Relaxed point defects in SbAsSe3 (Pnma)

Each is one defect in a periodic cell, named by the atoms that it adds and removes. Nearby atoms may have rearranged, and its site needn't be the most stable one. Unless it was free, the lattice is the bulk crystal's, which may come from another functional.

Ge in place of one As atom (As11GeSb12Se36, charge -1), relaxed in r2SCAN+rVV10:
60
Lattice="9.6193 0 0 0 11.6165 0 0 0 13.8664" pbc="T T T"
Se 8.031 2.889 0.36
Se 8.043 6.763 0.406
Se 8.032 10.644 0.366
As 3.399 2.888 0.754
As 3.403 6.758 0.766
As 3.4 10.634 0.755
Se 4.835 1.008 1.654
Se 4.817 4.885 1.682
Se 4.814 8.75 1.68
Sb 0.259 0.968 1.89
Sb 0.261 4.839 1.898
Sb 0.254 8.716 1.891
Se 1.942 2.908 2.893
Se 1.918 6.793 2.905
Se 1.935 10.669 2.895
Se 6.727 2.918 4.023
Se 6.759 6.778 4.015
Se 6.739 10.644 4.026
Sb 5.094 0.956 5.068
Sb 5.056 4.823 5.064
Sb 5.062 8.704 5.063
Se 0.007 1.011 5.218
Se 0.028 4.867 5.26
Se 0.031 8.759 5.265
As 8.18 6.742 6.141
As 8.229 2.869 6.165
As 8.223 10.616 6.173
Se 3.256 2.9 6.529
Se 3.241 6.774 6.527
Se 3.261 10.627 6.531
Se 6.423 0.968 7.33
Se 6.413 4.858 7.302
Se 6.427 8.703 7.297
Ge 1.436 0.99 7.649
As 1.352 4.839 7.718
As 1.359 8.724 7.709
Se 9.562 2.949 8.605
Se 9.582 6.728 8.613
Se 9.57 10.536 8.595
Sb 4.526 2.899 8.822
Sb 4.525 6.779 8.796
Sb 4.522 10.657 8.834
Se 2.875 4.821 9.845
Se 2.869 8.701 9.844
Se 2.948 0.955 9.879
Se 7.686 0.957 10.949
Se 7.66 4.839 10.982
Se 7.667 8.689 10.983
Sb 9.35 2.911 11.939
Sb 9.351 10.645 11.947
Sb 9.351 6.777 11.991
Se 4.799 2.878 12.199
Se 4.782 6.736 12.21
Se 4.798 10.59 12.204
As 6.213 0.987 13.11
As 6.211 4.857 13.116
As 6.212 8.724 13.121
Se 1.592 0.981 13.474
Se 1.587 4.845 13.49
Se 1.584 8.727 13.487

Ge in place of one As atom (As11GeSb12Se36, charge +1), loosely relaxed in r2SCAN+rVV10:
60
Lattice="9.6193 0 0 0 11.6165 0 0 0 13.8664" pbc="T T T"
Se 8.021 6.762 0.343
Se 8.045 2.885 0.383
Se 8.043 10.628 0.391
As 3.424 2.889 0.768
As 3.411 6.75 0.763
As 3.416 10.634 0.773
Se 4.863 8.747 1.649
Se 4.843 0.998 1.671
Se 4.859 4.864 1.658
Sb 0.283 0.962 1.901
Sb 0.287 4.833 1.874
Sb 0.283 8.705 1.872
Se 1.946 2.92 2.908
Se 1.963 6.78 2.893
Se 1.95 10.639 2.904
Se 6.771 2.89 4.024
Se 6.714 6.767 4.016
Se 6.81 10.655 3.995
Sb 5.129 8.7 4.937
Sb 5.124 0.959 4.979
Sb 5.062 4.794 5.05
Se 9.606 4.897 5.263
Se 9.608 8.709 5.275
Se 0.079 0.963 5.384
As 8.189 2.881 6.237
As 8.204 6.739 6.192
As 8.167 10.575 6.21
Se 3.172 2.841 6.531
Se 3.217 6.761 6.535
Se 3.058 10.776 6.605
Se 6.394 0.959 7.288
Se 6.391 4.802 7.321
Se 6.334 8.756 7.275
As 1.432 4.865 7.641
Ge 1.347 0.888 7.667
As 1.381 8.696 7.672
Se 0.012 2.814 8.551
Se 9.592 6.713 8.582
Se 9.584 10.595 8.6
Sb 4.521 2.891 8.792
Sb 4.503 6.78 8.845
Sb 4.476 10.65 8.839
Se 2.778 0.973 9.754
Se 2.871 4.831 9.819
Se 2.85 8.691 9.847
Se 7.705 4.807 10.946
Se 7.711 8.709 10.941
Se 7.695 0.949 10.967
Sb 9.359 2.894 11.985
Sb 9.372 6.767 11.962
Sb 9.369 10.646 11.998
Se 4.784 2.836 12.189
Se 4.796 6.727 12.177
Se 4.786 10.623 12.177
As 6.224 0.973 13.083
As 6.226 4.848 13.08
As 6.229 8.715 13.064
Se 1.596 0.964 13.51
Se 1.612 4.847 13.479
Se 1.608 8.705 13.477

Ge in place of one As atom (As11GeSb12Se36, atomic moments summing to 0.7 μB), relaxed in r2SCAN+rVV10:
60
Lattice="9.6193 0 0 0 11.6165 0 0 0 13.8664" pbc="T T T"
Se 8.028 2.887 0.375
Se 8.03 6.763 0.385
Se 8.029 10.642 0.381
As 3.407 2.89 0.765
As 3.406 6.76 0.762
As 3.408 10.634 0.765
Se 4.839 1.005 1.664
Se 4.833 4.879 1.672
Se 4.836 8.749 1.67
Sb 0.272 0.966 1.904
Sb 0.268 4.839 1.891
Sb 0.265 8.711 1.885
Se 1.946 2.916 2.905
Se 1.937 6.789 2.898
Se 1.944 10.655 2.902
Se 6.753 2.909 4.023
Se 6.727 6.78 4.023
Se 6.755 10.652 4.024
Sb 5.1 0.958 5.045
Sb 5.076 8.705 5.046
Sb 5.065 4.819 5.055
Se 0.036 0.994 5.29
Se 0.015 4.886 5.263
Se 0.006 8.739 5.264
As 8.207 2.888 6.179
As 8.189 6.745 6.157
As 8.198 10.604 6.184
Se 3.209 2.869 6.544
Se 3.24 6.767 6.522
Se 3.202 10.687 6.552
Se 6.413 0.973 7.318
Se 6.408 4.834 7.311
Se 6.399 8.725 7.307
Ge 1.404 0.98 7.656
As 1.386 4.853 7.702
As 1.385 8.724 7.693
Se 9.595 2.898 8.586
Se 9.592 6.734 8.602
Se 9.6 10.583 8.584
Sb 4.523 2.903 8.819
Sb 4.523 6.78 8.809
Sb 4.513 10.66 8.83
Se 2.867 0.969 9.816
Se 2.874 4.835 9.842
Se 2.87 8.701 9.84
Se 7.687 0.953 10.962
Se 7.682 4.825 10.966
Se 7.687 8.705 10.966
Sb 9.35 2.902 11.97
Sb 9.358 6.775 11.986
Sb 9.352 10.647 11.974
Se 4.786 2.863 12.197
Se 4.783 6.736 12.195
Se 4.786 10.604 12.197
As 6.211 0.984 13.108
As 6.212 4.854 13.1
As 6.21 8.723 13.101
Se 1.594 0.975 13.5
Se 1.596 4.847 13.489
Se 1.597 8.72 13.485

One interstitial H atom (As12HSb12Se36, charge +1), loosely relaxed in r2SCAN+rVV10:
61
Lattice="9.6193 0 0 0 11.6165 0 0 0 13.8664" pbc="T T T"
Se 8.072 2.879 0.386
Se 8.069 6.739 0.369
Se 8.086 10.614 0.387
As 3.458 2.879 0.76
As 3.44 6.756 0.765
As 3.458 10.605 0.766
Se 4.881 0.989 1.668
Se 4.882 4.863 1.664
Se 4.877 8.734 1.674
Sb 0.326 0.955 1.879
Sb 0.329 4.826 1.883
Sb 0.342 8.706 1.901
Se 1.976 2.904 2.909
Se 1.985 6.771 2.922
Se 1.976 10.644 2.923
Se 6.737 2.911 4
Se 6.708 6.795 4.018
Se 6.735 10.642 4.026
Sb 5.071 0.945 4.985
Sb 5.049 4.861 4.98
Sb 5.019 8.714 5.035
Se 9.594 4.902 5.248
Se 9.611 1.015 5.32
Se 9.606 8.736 5.266
As 8.201 6.766 6.145
As 8.092 2.979 6.179
As 8.126 10.537 6.224
Se 3.143 2.889 6.486
Se 3.226 6.751 6.547
Se 3.227 10.65 6.565
Se 6.365 0.979 7.29
Se 6.37 4.815 7.282
Se 6.38 8.72 7.305
As 1.19 1.069 7.462
As 1.366 4.894 7.666
As 1.382 8.756 7.683
Se 9.524 2.887 8.548
Se 9.58 6.743 8.586
Se 9.548 10.58 8.571
Sb 4.531 2.934 8.679
Sb 4.595 10.616 8.795
Sb 4.438 6.765 8.893
Se 2.837 4.804 9.828
Se 2.858 8.713 9.845
Se 2.877 0.927 9.881
Se 7.724 0.937 10.975
H 3.732 1.344 11.032
Se 7.727 4.821 10.974
Se 7.714 8.682 10.969
Sb 9.387 2.893 11.987
Sb 9.402 6.763 11.968
Sb 9.383 10.63 11.975
Se 4.865 2.844 12.229
Se 4.83 6.728 12.221
Se 4.838 10.571 12.23
As 6.28 0.958 13.129
As 6.306 4.895 13.139
As 6.278 8.71 13.115
Se 1.631 0.96 13.49
Se 1.643 4.836 13.479
Se 1.648 8.698 13.493

One interstitial H atom (As12HSb12Se36, charge -1), loosely relaxed in r2SCAN+rVV10:
61
Lattice="9.6193 0 0 0 11.6165 0 0 0 13.8664" pbc="T T T"
Se 8.008 6.755 0.328
Se 8.057 2.897 0.397
Se 8.087 10.661 0.427
As 3.348 2.922 0.879
As 3.394 6.781 0.871
As 3.339 10.639 0.859
Sb 0.054 0.961 1.693
Se 4.772 1 1.721
Se 4.812 4.866 1.705
Se 4.776 8.794 1.717
Sb 0.267 4.858 1.919
Sb 0.228 8.708 1.92
H 8.415 0.938 2.906
Se 1.87 2.931 2.931
Se 1.821 10.655 2.926
Se 1.919 6.792 2.971
Se 6.734 2.931 4.04
Se 6.812 6.787 3.961
Se 6.725 10.638 4.032
Sb 5.102 0.969 5.022
Sb 5.136 4.857 5.002
Sb 5.136 8.696 4.99
Se 0.041 4.857 5.302
Se 0.044 8.783 5.301
Se 0.052 1.034 5.38
As 8.2 6.744 6.207
As 8.24 2.911 6.284
As 8.229 10.56 6.286
Se 3.232 2.932 6.518
Se 3.219 10.604 6.523
Se 3.186 6.761 6.625
Se 6.379 0.974 7.344
Se 6.442 4.91 7.295
Se 6.453 8.676 7.284
As 1.412 1.01 7.582
As 1.453 4.895 7.661
As 1.437 8.726 7.673
Se 0.002 2.84 8.592
Se 9.58 6.723 8.572
Se 0 10.609 8.586
Sb 4.569 2.899 8.8
Sb 4.552 10.655 8.797
Sb 4.478 6.778 8.924
Se 3.023 0.966 9.803
Se 2.864 4.813 9.875
Se 2.842 8.723 9.875
Se 7.569 4.834 10.906
Se 7.584 8.679 10.902
Se 7.783 0.959 11.008
Sb 9.196 6.765 11.857
Sb 9.528 2.853 12.039
Sb 9.584 10.718 12.086
Se 4.801 2.858 12.176
Se 4.703 6.738 12.226
Se 4.803 10.615 12.169
Se 1.701 0.986 12.916
As 6.236 0.992 13.035
As 6.213 4.855 12.995
As 6.208 8.702 12.956
Se 1.589 4.869 13.522
Se 1.566 8.696 13.525

One interstitial H atom (As12HSb12Se36, atomic moments summing to 0.6 μB), loosely relaxed in r2SCAN+rVV10:
61
Lattice="9.6193 0 0 0 11.6165 0 0 0 13.8664" pbc="T T T"
Se 8.065 2.872 0.389
Se 8.002 6.764 0.371
Se 8.066 10.673 0.397
As 3.347 2.881 0.748
As 3.343 10.66 0.736
As 3.355 6.774 0.828
Sb 0.206 0.97 1.632
Se 4.786 1 1.653
Se 4.763 4.845 1.693
Se 4.759 8.785 1.688
Sb 0.231 4.851 1.888
Sb 0.217 8.713 1.891
Se 1.815 10.712 2.847
Se 1.819 2.864 2.853
Se 1.908 6.795 2.93
H 8.736 0.955 3.057
Se 6.753 2.918 4.043
Se 6.766 6.785 4.002
Se 6.759 10.653 4.036
Sb 5.118 4.839 5.05
Sb 5.125 8.705 5.021
Sb 5.109 0.963 5.05
Se 0.037 4.876 5.287
Se 0.042 8.765 5.29
Se 0.057 1.019 5.369
As 8.227 2.897 6.233
As 8.223 6.756 6.195
As 8.226 10.604 6.234
Se 3.219 2.903 6.548
Se 3.207 10.642 6.546
Se 3.21 6.773 6.573
Se 6.406 0.974 7.334
Se 6.425 4.869 7.326
Se 6.427 8.703 7.31
As 1.41 0.99 7.679
As 1.436 4.877 7.681
As 1.431 8.731 7.691
Se 9.614 2.871 8.612
Se 9.601 6.735 8.589
Se 9.61 10.6 8.616
Sb 4.544 2.911 8.818
Sb 4.522 6.784 8.847
Sb 4.534 10.651 8.811
Se 2.943 0.96 9.853
Se 2.881 4.83 9.858
Se 2.871 8.705 9.864
Se 7.712 0.96 10.967
Se 7.622 4.831 10.964
Se 7.645 8.697 10.962
Sb 9.392 2.901 11.941
Sb 9.302 6.774 11.957
Sb 9.427 10.669 11.978
Se 4.777 2.874 12.2
Se 4.765 6.732 12.211
Se 4.791 10.601 12.186
Se 1.745 0.972 13.076
As 6.2 0.985 13.085
As 6.19 4.862 13.088
As 6.202 8.712 13.063
Se 1.566 4.863 13.492
Se 1.552 8.705 13.487
